Relaxed surfaces of BiSbTe2S (R3m)

Miller indices refer to the conventional cell with roughly a = 4.2 Å, c = 30.2 Å. A slab's termination, or an adsorbate's site, needn't be the most stable one. Unless it was free, the lattice is the bulk crystal's, which may come from another functional.

A (0001) slab (2 Bi, 2 S, 2 Sb and 4 Te atoms), relaxed in r2SCAN+rVV10 with the first 4 atoms held:
10
Lattice="4.2061 0 0 -2.1031 3.6426 0 0 0 31.4753" pbc="T T F"
Bi 0 0 12.347
Te 2.103 1.214 14.149
Te 0 2.428 17.327
Sb 0 0 19.044
Te 0 0 7.236
Sb 2.103 1.214 8.951
S 0 2.428 10.602
S 2.103 1.214 20.689
Bi 0 2.428 22.439
Te 0 0 24.232

A (0001) slab (3 Bi, 3 S, 3 Sb and 6 Te atoms), relaxed in r2SCAN+rVV10 with the first 5 atoms held:
15
Lattice="4.2061 0 0 -2.1031 3.6426 0 0 0 41.5718" pbc="T T F"
Te 0 2.428 17.327
Sb 0 0 19.044
S 2.103 1.214 20.701
Bi 0 2.428 22.443
Te 0 0 24.245
Te 0 0 7.252
Sb 2.103 1.214 8.965
S 0 2.428 10.618
Bi 0 0 12.362
Te 2.103 1.214 14.165
Te 2.103 1.214 27.405
Sb 0 2.428 29.129
S 0 0 30.773
Bi 2.103 1.214 32.524
Te 0 2.428 34.317
